Relaxed structures: amorphous SiO2/HfO2 with an oxide layer of 75% Ag and 25% Sm

Each slab has the added oxide between SiO2 below and HfO2 above. Learned potentials melted, quenched and relaxed it. DFT then relaxed only its middle, for up to 12 steps.

A slab (Ag6Hf24O102Si24Sm2), relaxed in r2SCAN:
158
Lattice="10.5 0 0 0 10.5 0 0 0 29" pbc="T T F"
O 8.751 1.072 5.407
O 0.899 1.515 5.524
O 9.747 3.645 5.615
O 7.981 8.925 5.685
O 6.188 0.344 5.885
O 3.649 1.097 5.939
O 9.071 6.394 5.891
Si 9.928 2.061 5.995
Si 7.746 10.481 6.125
O 7.373 4.471 6.264
Si 8.949 4.845 6.396
Si 2.13 1.106 6.523
Si 8.864 7.868 6.566
O 10.311 8.581 6.646
Si 5.07 1.144 6.737
O 5.533 2.681 6.904
O 1.906 10.106 7.099
Si 6.373 3.944 7.414
O 9.815 1.931 7.624
O 8.029 0.079 7.73
O 2.064 2.247 7.656
O 5.334 5.141 7.755
Si 0.784 9.171 7.782
O 9.45 4.824 7.954
O 8.181 7.773 8.051
O 4.922 0.519 8.238
O 1.421 7.861 8.468
Si 9.256 0.728 8.563
O 7.304 3.575 8.708
O 10.433 10.126 8.795
O 3.167 4.187 8.905
Si 4.35 5.271 9.024
Si 2.384 2.801 9.119
O 3.718 6.763 9.103
Si 8.508 4.513 9.24
Si 7.944 7.471 9.581
Si 2.345 7.387 9.714
Si 4.735 0.989 9.763
O 7.938 5.891 9.805
O 3.303 1.725 9.908
O 8.862 1.124 10.055
O 1.148 3.091 10.105
O 6.542 7.953 10.242
O 5.922 1.923 10.321
O 5.101 4.982 10.423
O 9.127 8.204 10.39
O 9.237 3.849 10.477
O 2.731 8.659 10.617
O 4.776 10.173 10.669
O 1.541 6.431 10.759
Si 0.084 3.469 11.249
Si 3.846 9.274 11.584
Si 9.094 1.003 11.659
Si 6.412 7.693 11.846
Si 6.258 2.077 11.915
Si 5.451 4.957 12.02
Si 9.202 8.51 11.982
O 10.207 2.124 12.1
O 9.668 10.059 12.154
O 7.645 1.311 12.288
O 6.371 3.639 12.289
O 0.502 4.669 12.266
O 6.513 6.167 12.293
Si 0.939 6.271 12.281
O 4.914 8.2 12.29
O 10.206 7.351 12.529
O 7.67 8.431 12.565
O 5.032 1.452 12.728
O 4.176 5.14 12.946
O 3.123 9.83 12.895
O 1.882 6.487 13.566
Hf 3.77 0.882 14.133
O 2.324 2.167 14.395
Sm 3.684 7.789 14.478
Ag 0.06 2.125 14.744
Sm 2.93 4.439 14.713
O 8.379 2.325 15.173
Ag 0.211 7.315 15.348
O 8.805 8.516 15.324
Ag 8.678 0.15 15.42
O 5.547 7.145 15.412
O 3.886 9.827 15.435
O 5.198 1.464 15.479
O 4.989 4.146 15.666
O 0.791 4.54 15.673
Ag 9.27 4.896 15.655
O 7.327 5.323 15.851
Hf 6.657 2.846 15.962
Hf 7.365 7.41 16.058
O 3.101 6.418 16.226
Ag 1.856 0.986 16.718
Hf 5.112 0.019 17.013
O 2.566 3.399 17.076
Hf 5.471 5.398 17.136
O 6.592 9.097 17.121
Si 1.067 4.06 17.207
O 6.839 1.275 17.294
O 0.787 7.964 17.523
O 0.057 2.871 17.646
O 6.443 3.704 17.835
O 3.614 8.908 17.861
O 6.838 6.774 17.999
Hf 2.51 6.946 18.078
O 3.738 1.148 18.18
O 1.147 5.326 18.235
O 9.63 0.068 18.416
O 3.964 5.225 18.52
Hf 3.45 3.206 18.924
Hf 6.756 8.521 19.096
Hf 0.111 8.965 19.079
Hf 10.498 1.636 19.25
Hf 6.807 1.901 19.173
O 5.769 10.466 19.19
O 1.492 0.043 19.379
Ag 9.684 5.772 19.361
Hf 3.475 9.867 19.557
O 8.754 8.185 19.698
O 8.676 2.45 19.758
O 1.739 2.769 19.78
O 1.934 8.08 19.803
O 5.159 2.74 19.85
O 5.014 8.126 19.866
O 3.45 1.291 21.428
O 6.954 1.29 21.428
O 10.449 1.296 21.43
O 3.448 6.539 21.433
O 6.95 6.54 21.43
O 10.457 6.546 21.435
O 3.451 3.817 21.625
O 6.953 3.816 21.624
O 10.452 3.824 21.621
O 3.451 9.066 21.627
O 6.953 9.066 21.625
O 10.453 9.072 21.624
Hf 1.699 2.705 21.91
Hf 5.201 2.703 21.912
Hf 8.703 2.704 21.914
Hf 1.701 7.953 21.919
Hf 5.201 7.953 21.916
Hf 8.704 7.955 21.915
Hf 3.453 0.039 23.012
Hf 6.954 0.039 23.013
Hf 10.453 0.042 23.014
Hf 3.451 5.288 23.016
Hf 6.952 5.288 23.014
Hf 10.453 5.29 23.016
O 1.7 1.334 23.383
O 5.201 1.332 23.385
O 8.7 1.333 23.389
O 1.7 4.14 23.44
O 5.202 4.14 23.438
O 8.704 4.141 23.442
O 1.702 6.583 23.395
O 5.2 6.581 23.388
O 8.699 6.582 23.386
O 1.702 9.393 23.443
O 5.202 9.391 23.439
O 8.703 9.391 23.441

A slab (Ag6Hf24O102Si24Sm2), relaxed in r2SCAN:
158
Lattice="10.5 0 0 0 10.5 0 0 0 29" pbc="T T F"
O 8.5 3.417 5.061
O 6.526 1.433 5.579
Si 7.221 2.867 5.981
O 3.839 0.305 6.149
O 5.876 3.805 6.193
Si 5.399 0.698 6.546
Si 9.366 3.855 6.45
O 9.153 5.465 6.603
O 0.466 3.497 6.67
O 6.089 9.77 6.813
O 1.533 9.385 7
Si 2.679 0.043 7.297
O 8.234 2.994 7.333
O 3.312 3.668 7.294
O 7.688 7.738 7.391
O 1.906 1.447 7.529
Si 4.943 3.433 7.504
Si 1.785 3.06 7.596
O 5.182 1.82 7.736
Si 8.811 6.591 7.724
O 10.291 7.312 7.916
Si 6.584 8.789 7.981
Si 1.046 8.331 8.179
O 2.461 7.602 8.622
O 5.242 8.067 8.603
O 3.459 9.999 8.643
O 5.672 4.279 8.684
O 8.081 5.749 8.921
O 7.314 9.8 9.03
O 1.367 3.552 9.092
Si 3.756 8.474 9.175
O 0.505 9.265 9.393
Si 6.78 5.027 9.638
O 6.014 6.213 10.491
Si 7.987 9.988 10.476
O 9.373 0.413 10.561
Si 1.922 3.472 10.616
O 7.428 3.953 10.619
O 3.874 7.926 10.679
O 2.654 2.015 10.757
O 3.031 4.669 10.843
Si 10.281 9.499 10.814
O 8.853 8.644 10.903
Ag 9.405 2.642 11.216
Si 5.102 7.15 11.428
O 6.894 0.118 11.466
O 4.266 10.468 11.52
O 0.795 3.727 11.74
Si 3.333 1.217 11.999
Ag 8.422 5.211 12.149
O 5.91 8.36 12.132
O 0.676 9.396 12.117
Ag 6.837 2.697 12.271
Si 3.039 5.355 12.307
Si 5.621 9.954 12.258
O 4.367 6.248 12.56
O 4.41 2.213 12.705
O 1.768 6.154 12.833
O 2.167 0.76 13.01
O 3.07 4.195 13.471
Si 1.564 9.803 13.473
Hf 0.493 4.692 13.701
O 9.664 6.043 13.748
O 6.912 5.924 13.768
O 2.762 8.825 13.836
O 5.658 10.473 13.769
O 7.732 1.632 14.031
Si 4.191 3.131 14.047
O 10.037 3 14.215
O 5.657 3.722 14.318
O 7.965 9.517 14.536
Si 7.01 0.275 14.691
O 0.54 9.914 14.755
Sm 8.2 7.399 14.941
Si 8.721 2.542 15.036
Si 6.656 4.869 14.957
Sm 2.978 6.941 15.022
O 3.452 2.29 15.184
O 7.93 3.937 15.391
O 1.314 5.045 15.589
O 4.049 4.915 15.878
O 6.452 0.632 16.154
O 6.569 5.986 16.205
O 1.115 7.787 16.15
Ag 4.217 10.449 16.203
O 8.958 1.594 16.29
Si 0.798 9.386 16.301
Hf 2.635 3.522 16.557
O 9.167 6.767 16.855
O 3.961 7.445 16.943
O 1.982 10.309 16.954
Hf 0.513 6.073 17.352
O 10.108 9.663 17.461
Hf 4.681 5.763 17.62
Hf 7.965 0.472 17.709
O 1.114 2.814 17.67
O 7.168 9.136 17.686
O 6.368 4.301 17.917
O 3.757 2.619 18.042
O 9.704 4.686 18.035
O 2.689 5.07 18.046
Hf 7.874 5.746 18.138
Hf 0.907 0.808 18.491
O 6.714 1.494 18.832
O 9.535 1.48 18.848
O 6.039 6.711 18.806
Ag 4.278 0.748 18.863
O 0.785 7.245 18.872
Ag 2.996 8.268 19.182
Hf 6.332 3.248 19.54
Hf 10.079 3.324 19.503
O 8.403 7.146 19.516
Hf 6.591 8.521 19.463
Hf 9.91 8.522 19.548
Hf 2.731 3.536 19.576
O 8.114 4.225 19.914
O 4.891 9.572 19.919
O 8.255 9.768 19.945
O 0.965 9.86 19.917
O 1.384 2.028 19.984
O 4.619 4.338 19.99
O 1.081 4.602 20.044
O 2.937 8.54 21.643
O 6.437 8.543 21.648
O 2.936 3.288 21.652
O 6.432 3.292 21.655
O 9.938 3.295 21.651
O 9.937 8.545 21.651
O 2.938 0.566 21.846
O 6.439 0.571 21.84
O 9.938 0.571 21.838
O 2.937 5.814 21.839
O 6.438 5.818 21.842
O 9.936 5.822 21.849
Hf 1.184 4.703 22.134
Hf 4.687 4.699 22.133
Hf 8.188 4.705 22.136
Hf 1.187 9.954 22.13
Hf 4.689 9.953 22.13
Hf 8.188 9.954 22.13
Hf 2.938 2.037 23.236
Hf 6.438 2.036 23.236
Hf 9.939 2.038 23.232
Hf 2.938 7.287 23.227
Hf 6.438 7.29 23.231
Hf 9.938 7.292 23.236
O 1.184 3.33 23.608
O 4.683 3.332 23.612
O 8.189 3.33 23.606
O 1.19 8.582 23.602
O 4.687 8.582 23.601
O 8.187 8.584 23.604
O 1.186 0.888 23.659
O 4.69 0.89 23.657
O 8.189 0.889 23.658
O 1.19 6.141 23.66
O 4.687 6.14 23.654
O 8.185 6.142 23.665

A slab (Ag6Hf24O102Si24Sm2), relaxed in r2SCAN:
158
Lattice="10.5 0 0 0 10.5 0 0 0 28" pbc="T T F"
O 1.021 2.878 5.027
O 8.848 3.365 5.007
O 9.662 0.844 5.158
O 3.728 3.622 5.193
O 1.872 5.429 5.214
O 8.555 5.945 5.237
O 8.934 8.699 5.155
O 5.6 1.878 5.495
Si 10.038 2.383 5.547
O 6.349 4.383 5.489
Si 2.183 3.877 5.623
Si 7.954 4.515 5.753
O 3.03 7.819 5.841
Si 5.149 3.364 5.941
Si 8.817 10.15 5.889
Si 9.135 7.288 5.956
O 4.617 9.996 6.01
O 7.244 10.468 6.006
O 0.26 7.228 6.134
Si 1.817 6.752 6.169
Si 5.798 0.552 6.386
Si 4.233 8.568 6.676
O 5.679 7.827 6.871
O 10.024 2.492 7.175
O 2.139 3.711 7.243
O 8.223 7.359 7.315
O 8.171 4.303 7.369
O 9.385 9.998 7.391
O 4.959 3.397 7.569
O 2.187 6.271 7.681
O 5.723 0.973 7.968
Si 6.803 7.678 8.04
Si 9.48 3.697 8.117
O 0.044 4.913 8.219
O 3.749 8.803 8.19
O 1.15 9.013 8.188
Si 1.66 4.864 8.276
Si 5.089 2.3 8.735
Si 10.202 9.527 8.672
O 6.268 6.433 8.957
Si 2.49 9.264 9.046
O 7.14 8.845 9.146
O 2.341 0.301 9.311
O 3.623 2.274 9.375
O 10.124 0.34 9.617
O 9.354 2.959 9.576
O 9.644 8.309 9.571
O 1.975 4.595 9.834
O 6.017 2.825 9.977
Si 8.241 8.494 10.337
Si 2.631 1.455 10.378
Si 10.082 1.743 10.418
O 2.698 8.593 10.492
O 3.716 6.232 10.553
Si 6.317 6.599 10.562
O 1.155 2.121 10.703
O 7.821 7.065 10.993
Si 2.89 4.965 11.104
O 5.412 7.872 11.107
Si 3.795 7.7 11.237
Si 5.571 3.613 11.336
O 6.16 5.18 11.316
O 3.944 3.788 11.43
O 8.379 9.538 11.512
O 3.317 0.976 11.735
O 9.199 1.48 11.777
Ag 5.24 0.576 12.463
O 2.22 5.416 12.525
Si 8.567 0.213 12.619
O 6.152 3.086 12.706
O 3.389 7.745 12.783
O 7.136 0.319 13.366
Ag 2.76 2.311 13.479
Si 3.111 6.359 13.628
Sm 6.599 5.139 13.845
O 9.627 10.264 13.798
O 0.615 2.619 13.952
O 4.493 5.652 13.96
Ag 7.054 8.767 14.246
O 2.173 6.828 14.842
Ag 5.221 2.07 14.858
O 7.826 6.784 14.883
Sm 0.249 8.185 14.923
Hf 0.199 1.105 15.047
O 1.491 10.076 15.008
Ag 0.551 4.357 15.069
O 6.903 3.672 15.34
Ag 2.815 3.165 16.282
O 0.516 5.873 16.479
O 4.021 1.066 16.586
O 9.249 1.404 16.589
O 1.347 1.468 16.692
O 9.189 8.598 16.672
O 6.661 1.312 16.848
O 3.616 5.11 16.796
O 3.735 8.424 16.833
O 6.594 8.599 16.794
Hf 7.843 6.863 16.923
O 1.261 8.441 16.855
Hf 7.773 3.077 16.993
O 8.619 4.962 17.015
Hf 2.491 10.197 17.017
Hf 2.433 6.723 17.099
Hf 7.708 10.196 17.313
O 6.16 6.442 17.957
O 6.201 3.389 18.165
Hf 5.068 1.45 18.295
O 0.932 3.457 18.298
Hf 10.297 5.073 18.284
Hf 5.102 8.418 18.286
Hf 0.055 1.673 18.358
Hf 4.822 4.875 18.376
Hf 10.442 8.499 18.416
O 1.041 10.291 18.513
O 1.076 6.709 18.705
O 8.964 6.904 18.724
O 6.249 10.181 18.697
O 3.812 3.104 18.846
O 8.959 3.054 18.767
O 3.759 6.744 18.824
O 3.735 10.218 18.761
O 9.013 10.195 18.81
O 10.145 1.468 20.45
O 4.897 1.471 20.469
O 4.895 4.97 20.469
O 10.145 4.963 20.454
O 4.898 8.465 20.468
O 10.145 8.469 20.452
O 7.616 4.966 20.647
O 7.617 8.464 20.644
O 2.369 1.467 20.657
O 7.616 1.465 20.653
O 2.371 4.964 20.659
O 2.372 8.469 20.658
Hf 8.734 3.216 20.932
Hf 8.736 6.715 20.931
Hf 8.734 10.215 20.931
Hf 3.487 3.215 20.955
Hf 3.488 6.717 20.952
Hf 3.486 10.218 20.951
Hf 0.893 1.465 22.04
Hf 0.897 4.963 22.042
Hf 6.153 4.965 22.048
Hf 0.896 8.466 22.039
Hf 6.154 8.463 22.047
Hf 6.152 1.464 22.051
O 4.858 3.219 22.428
O 10.102 3.215 22.407
O 4.857 6.717 22.428
O 10.104 6.716 22.406
O 4.857 10.218 22.423
O 10.101 10.221 22.405
O 2.045 3.213 22.476
O 7.301 3.216 22.465
O 2.043 6.715 22.468
O 7.301 6.715 22.462
O 2.042 10.216 22.472
O 7.3 10.209 22.465

A slab (Ag6Hf24O102Si24Sm2), relaxed in r2SCAN:
158
Lattice="10.5 0 0 0 10.5 0 0 0 29" pbc="T T F"
O 0.058 4.29 5.24
O 0.013 8.662 5.232
O 9.067 2.102 5.348
O 8.322 10.027 5.31
O 1.52 6.485 5.482
O 8.272 7.332 5.505
O 6.614 1.457 5.629
O 2.605 4.09 5.605
O 2.578 8.879 5.571
O 8.034 4.657 5.702
Si 9.26 3.594 5.909
Si 9.034 8.709 5.881
Si 8.101 0.973 5.984
Si 1.323 4.971 5.979
Si 1.286 8.006 5.96
O 4.821 10.1 5.995
O 4.25 2.17 6.089
O 4.728 7.453 6.126
O 4.949 4.838 6.427
Si 3.943 8.838 6.422
Si 5.319 1.043 6.485
Si 3.852 3.66 6.517
Si 8.076 6.075 6.509
Si 5.199 6.271 7.132
O 6.773 6.34 7.393
O 9.481 3.463 7.526
O 9.126 8.83 7.506
O 8.233 0.871 7.607
O 1.112 4.947 7.607
O 9.29 6.03 7.59
O 1.049 8.034 7.572
O 3.565 8.89 8.001
O 5.707 0.946 8.075
O 3.523 3.583 8.077
Si 10.117 4.784 8.23
Si 10.39 8.672 8.508
O 4.507 6.543 8.579
Si 7.152 0.854 8.826
O 1.491 1.993 8.854
O 0.31 10.114 9.163
Si 2.712 2.988 9.327
Si 3.996 7.941 9.267
O 7.314 2.212 9.721
O 10.055 7.656 9.693
Si 0.639 1.033 9.842
O 9.892 4.795 9.792
O 7.466 10.143 9.86
O 2.004 4.181 10.17
O 2.676 7.627 10.196
O 5.134 8.547 10.179
O 9.845 1.868 10.314
O 3.595 2.171 10.46
Si 8.39 2.246 10.929
O 1.541 0.838 11.229
Ag 6.568 7.229 11.191
Si 9.444 4.9 11.326
Si 9.879 7.754 11.283
Si 7.783 10.02 11.477
O 8.368 3.729 11.6
O 8.919 6.433 11.649
O 9.205 9.174 11.623
Si 2.39 7.296 11.749
Si 1.804 4.416 11.76
Si 2.842 1.718 11.864
Ag 4.629 9.971 11.855
O 8.051 1.065 11.988
O 0.811 7.657 12.001
O 2.624 5.735 12.123
O 0.262 4.654 12.205
O 6.748 9.266 12.397
O 2.299 3.105 12.546
O 3.398 8.032 12.765
Ag 0.519 0.143 13.041
O 3.49 0.928 13.076
Ag 7.951 9.432 14.345
Si 3.356 7.827 14.425
O 1.789 8.01 14.723
O 3.954 6.363 14.839
O 9.96 10.174 14.756
Ag 6.383 5.847 15.046
O 4.144 9.078 15.068
O 10.464 2.812 15.303
O 7.598 4.093 15.282
O 4.581 3.196 15.358
Sm 3.335 1.148 15.552
O 6.712 8.037 15.568
O 9.688 7.202 15.78
O 5.574 0.749 16.017
Hf 3.416 4.736 16.039
Sm 9.772 4.841 16.035
Hf 0.538 8.734 16.042
Hf 6.45 2.696 16.129
Hf 10.024 1.197 16.177
O 1.587 5.389 16.28
O 1.352 0.187 16.485
Hf 5.454 9.362 16.614
O 8.119 1.651 16.729
O 2.545 2.848 16.99
Hf 8.108 7.679 17.018
O 9.272 9.525 17.169
O 8.138 5.75 17.582
O 3.794 5.626 17.716
O 1.525 7.981 17.655
O 3.859 9.659 17.726
O 6.382 3.028 18.025
O 6.522 8.454 18.098
O 10.118 2.03 18.221
O 0.102 5.021 18.309
Hf 1.928 6.033 18.295
Hf 1.574 2.501 18.674
Hf 8.054 2.244 18.805
O 9.129 7.709 18.928
Hf 2.484 9.36 19.086
Hf 9.207 9.669 19.226
O 7.498 0.408 19.323
Hf 9.1 5.758 19.366
O 2.552 1.028 19.495
Ag 5.497 7.121 19.475
O 0.587 9.968 19.493
O 2.227 4.199 19.589
O 7.857 4.21 19.914
O 2.379 7.336 19.915
O 8.628 1.853 20.853
O 0.722 2.292 20.955
O 3.482 9.707 20.967
O 0.348 5.559 21.066
O 8.662 6.608 21.189
O 8.834 9.438 21.244
O 5.245 5.822 21.305
O 6.149 9.196 21.386
Hf 2.038 0.645 21.586
Hf 1.752 3.991 21.551
Hf 6.736 4.303 21.572
Hf 7.178 0.542 21.654
O 6.042 2.381 21.726
Hf 1.644 7.252 21.808
O 1.186 9.221 21.922
O 3.065 2.541 22.078
Hf 7.316 7.725 22.333
Hf 9.736 2.227 22.496
O 8.37 3.722 22.618
O 2.68 5.447 22.557
Hf 9.525 5.534 22.713
Hf 4.524 9.361 22.789
O 7.247 5.798 23.02
O 3.228 7.775 23.015
Hf 9.909 9.505 22.955
O 0.557 0.777 23.107
O 0.332 3.915 23.139
Hf 4.534 6.035 23.12
O 8.558 0.683 23.162
Hf 4.651 2.132 23.159
O 0.108 7.194 23.199
O 3.329 0.424 23.319
O 5.842 0.442 23.279
O 4.982 4.082 23.634
O 5.613 7.748 23.553
O 8.375 8.483 23.726

A slab (Ag6Hf24O102Si24Sm2), relaxed in r2SCAN:
158
Lattice="10.5 0 0 0 10.5 0 0 0 29" pbc="T T F"
O 4.976 3.59 5.489
O 7.311 4.863 5.54
O 5.118 6.359 5.549
O 6.064 8.851 5.601
O 5.819 0.955 5.69
O 8.28 0.032 5.821
O 8.697 2.614 5.795
O 0.345 1.408 5.867
O 3.318 1.573 5.967
Si 5.746 4.946 6.005
Si 4.845 2.131 6.241
O 3.46 8.271 6.204
Si 6.719 10.214 6.226
O 9.864 5.05 6.298
Si 5.002 7.804 6.279
Si 9.296 1.217 6.371
Si 8.514 4.124 6.352
Si 1.825 1.175 6.545
O 1.703 10.051 6.55
O 1.164 7.209 6.756
Si 2.095 8.552 7.031
Si 0.31 5.913 7.33
O 5.679 4.941 7.638
O 1.847 2.175 7.833
O 5.481 2.404 7.751
O 7.958 3.794 7.849
O 5.318 7.782 7.878
O 6.62 9.999 7.863
O 9.252 0.925 8
O 1.253 4.799 8.062
Si 6.4 3.652 8.322
O 9.771 6.56 8.355
O 2.117 8.838 8.629
Si 1.799 3.466 8.811
Si 5.643 9.071 8.812
O 8.858 8.914 9.029
O 4.357 10.012 9.13
Si 8.991 0.015 9.315
O 0.505 2.799 9.631
Si 9.664 7.581 9.625
Si 2.894 9.617 9.826
O 6.317 3.867 9.915
O 2.873 3.626 9.997
O 2.157 0.536 10.053
O 7.664 0.39 10.151
Ag 5.003 1.544 10.29
O 6.167 8.819 10.3
O 10.147 0.367 10.397
O 0.531 7.833 10.407
Si 0.834 1.432 10.474
Ag 1.916 6.146 10.704
O 8.708 6.822 10.686
O 3.221 8.739 11.136
Si 6.974 9.9 11.264
Si 6.167 4.474 11.453
Si 2.629 3.081 11.634
O 4.625 4.838 11.686
O 1.29 2.13 11.863
O 6.806 5.921 11.863
Si 7.871 7.135 12.02
O 3.873 2.213 12.058
O 7.753 8.773 12.109
O 6.408 0.546 12.235
O 6.76 3.284 12.337
O 2.294 4.47 12.434
Ag 0.427 7.483 12.642
Si 3.457 8.4 12.781
O 3.378 6.759 12.897
Si 3.701 5.175 13.009
Si 6.933 1.872 13.155
O 4.82 8.958 13.364
O 8.427 6.95 13.545
O 2.122 8.979 13.5
Ag 2.986 0.852 13.634
O 8.447 1.732 13.606
O 5.823 1.753 14.312
O 4.193 4.484 14.328
Ag 7.187 5.478 14.655
O 9.483 9.416 14.678
Si 9.005 7.874 14.876
O 10.489 7.197 14.97
Sm 5.615 9.989 15.285
O 1.247 0.425 15.38
Hf 1.161 8.89 15.376
Sm 9.447 1.069 15.474
Hf 4.751 2.902 15.645
O 3.947 0.834 15.762
O 6.394 4.09 15.905
O 7.802 7.777 15.947
O 7.437 0.523 16.196
O 2.655 7.982 16.212
O 2.917 3.036 16.499
Ag 1.336 4.475 16.737
Hf 2.252 1.239 16.98
O 0.304 2.054 17.321
O 0.572 9.146 17.397
O 5.566 2.419 17.489
O 0.3 6.188 17.549
O 5.634 6.14 17.591
O 5.859 9.371 17.568
Hf 6.656 4.237 17.908
Hf 7.037 7.579 17.922
Hf 1.93 7.336 17.972
Hf 6.943 1.028 18.084
O 8.07 5.669 18.22
O 2.862 5.604 18.347
O 3.184 0.191 18.367
O 8.057 2.802 18.383
O 8.777 0.414 18.698
O 8.679 8.018 18.967
Hf 9.927 2.308 19.129
Hf 9.764 6.063 19.191
O 3.383 7.932 19.236
Hf 10.104 9.488 19.17
Hf 4.549 9.581 19.221
Hf 4.489 6.095 19.28
O 0.065 4.19 19.588
O 5.69 4.434 19.638
O 5.919 0.525 19.708
O 0.595 0.728 19.727
O 0.639 7.673 19.692
O 5.896 7.736 19.672
O 4.586 5.973 21.35
O 9.833 5.978 21.35
O 4.583 9.489 21.347
O 9.832 9.488 21.346
O 4.583 2.48 21.355
O 9.834 2.476 21.354
O 7.109 2.475 21.544
O 1.856 5.975 21.547
O 1.856 9.48 21.544
O 7.106 9.474 21.547
O 1.859 2.478 21.553
O 7.107 5.971 21.551
Hf 0.74 0.728 21.838
Hf 5.99 0.725 21.836
Hf 0.742 4.225 21.842
Hf 5.991 4.222 21.841
Hf 0.743 7.728 21.834
Hf 5.996 7.723 21.837
Hf 3.327 2.476 22.941
Hf 8.574 2.473 22.936
Hf 3.328 5.975 22.933
Hf 8.579 5.972 22.935
Hf 3.327 9.48 22.931
Hf 8.579 9.477 22.933
O 4.617 0.728 23.309
O 9.866 0.725 23.311
O 4.618 4.227 23.313
O 9.866 4.227 23.31
O 4.62 7.729 23.303
O 9.87 7.729 23.303
O 2.174 0.725 23.365
O 7.423 0.725 23.362
O 2.178 4.229 23.367
O 7.426 4.221 23.366
O 2.181 7.728 23.356
O 7.431 7.723 23.362

A slab (Ag6Hf24O102Si24Sm2), relaxed in r2SCAN:
158
Lattice="10.5 0 0 0 10.5 0 0 0 30" pbc="T T F"
O 4.485 0.013 5.378
O 4.401 7.62 5.44
O 4.502 2.638 5.924
O 2.312 8.982 6.018
Si 3.951 9.093 5.976
O 3.802 5.15 6.12
Si 5.057 1.201 6.375
O 6.688 1.162 6.54
Si 4.222 6.594 6.721
O 2.048 3.235 6.752
Si 3.596 3.694 6.768
O 0.42 6.954 7.154
Si 1.615 8.083 7.227
O 8.996 0.065 7.426
O 10.227 4.294 7.377
O 4.698 9.013 7.44
O 5.656 6.439 7.463
O 2.917 7.122 7.636
O 8.428 6.353 7.653
Si 7.608 0.792 7.856
O 4.47 0.941 7.892
Si 0.862 3.185 7.852
Si 9.959 5.845 7.893
O 0.477 1.61 8.035
O 0.916 9.347 8.028
Si 10.395 0.1 8.289
O 4.059 3.789 8.316
Si 6.963 6.134 8.355
O 6.933 4.547 8.646
Si 5.059 10.08 8.588
O 8.03 2.126 8.727
O 6.671 10.283 8.755
O 1.39 3.783 9.279
Si 2.977 4.291 9.475
O 10.341 5.936 9.465
Si 7.422 3.359 9.644
O 2.633 5.857 9.652
O 6.822 6.912 9.761
O 9.945 10.448 9.853
O 4.445 9.636 9.988
Si 1.186 6.101 10.359
O 6.168 2.85 10.56
O 8.552 3.934 10.694
O 3.709 3.918 10.831
O 1.16 7.648 10.759
O 4.025 1.426 11.045
O 8.378 8.567 10.952
Si 7.294 7.379 11.239
Si 9.28 9.877 11.2
O 2.191 10.02 11.21
Si 4.755 2.817 11.342
Si 3.768 10.361 11.286
O 1.221 5.054 11.584
Si 1.42 8.769 11.881
O 8.492 0.518 12.033
O 8.091 6.149 12.016
Si 8.492 4.592 12.208
O 6.163 7.839 12.236
O 10.435 9.36 12.257
O 0.13 2.571 12.479
Ag 6.452 10.342 12.608
Si 0.836 3.992 12.727
O 4.332 9.891 12.696
O 4.792 3.161 12.925
O 7.671 3.514 13.083
O 9.909 4.82 13.171
O 2.106 8.146 13.174
Hf 9.048 1.827 13.539
O 2.157 3.796 13.677
O 3.954 5.677 13.696
Sm 4.418 7.835 13.72
Ag 9.462 7.766 13.748
Si 3.799 4.109 13.874
O 7.154 1.181 14.568
O 10.216 0.896 14.849
Ag 1.148 9.617 14.949
Ag 1.487 6.725 15.11
Ag 9.474 5.429 15.244
O 8.813 3.005 15.252
Hf 6.667 3.362 15.281
O 4.482 3.629 15.296
O 6.897 5.258 15.313
O 8.574 8.867 15.524
O 3.119 8.169 15.646
O 5.735 8.703 15.724
Hf 7.135 10.34 16.027
O 2.86 0.565 16.06
Hf 9.9 1.892 16.583
O 1.426 3.066 16.652
Hf 4.013 9.502 16.721
Ag 3.499 4.842 16.822
O 5.464 0.528 16.909
O 9.081 6.677 16.885
Sm 6.671 6.775 16.897
Si 9.187 8.293 16.948
Si 2.341 1.748 17.05
O 8.452 0.762 17.217
O 6.682 3.102 17.295
O 0.112 8.883 17.325
O 9.572 3.72 17.532
O 1.038 1.001 17.796
O 3.562 2.288 17.93
O 7.885 8.693 17.941
O 1.979 5.845 18.103
O 4.893 7.305 18.365
O 2.919 9.126 18.367
Hf 5.458 1.936 18.536
Hf 0.818 4.271 18.478
O 7.089 5.546 18.843
Hf 1.005 9.782 18.945
Hf 8.268 3.824 19.064
Hf 2.978 7.224 19.249
O 6.222 0.264 19.27
O 9.953 5.017 19.743
O 9.524 2.374 19.847
Hf 7.643 9.633 19.826
O 4.113 5.094 19.91
O 6.712 2.883 19.956
O 1.688 3.346 19.979
O 9.68 9.835 19.954
Hf 5.72 6.308 20.061
O 1.346 8.061 20.084
O 1.73 0.401 20.508
O 4.343 1.985 20.495
O 6.839 8.032 20.632
O 9.461 7.291 20.978
O 3.932 7.448 21.055
Hf 0.438 2.038 21.206
Hf 3.261 3.77 21.3
Hf 0.101 5.649 21.686
Hf 0.048 8.955 21.738
Hf 5.927 2.075 21.763
O 6.6 5.733 21.769
O 6.743 10.49 21.847
O 2.199 5.36 21.991
Hf 3.102 0.269 22.227
O 10.292 3.694 22.273
Hf 7.965 7.312 22.308
O 10.251 0.526 22.369
O 2.35 2.197 22.399
O 4.984 3.821 22.501
O 1.817 9.324 22.53
O 7.772 2.401 22.564
O 0.73 7.235 22.778
Hf 2.822 7.393 22.782
O 8.907 8.992 22.925
O 9.028 5.734 23.014
O 4.819 1.012 23.05
Hf 8.54 0.65 23.485
Hf 5.626 5.534 23.524
O 3.938 9.126 23.482
Hf 5.858 9.577 23.464
O 6.424 7.605 23.634
Hf 8.664 3.777 23.699
O 3.872 6.266 24.026
O 7.01 4.535 24.498
O 9.263 2.121 24.603
O 7.098 10.458 24.654
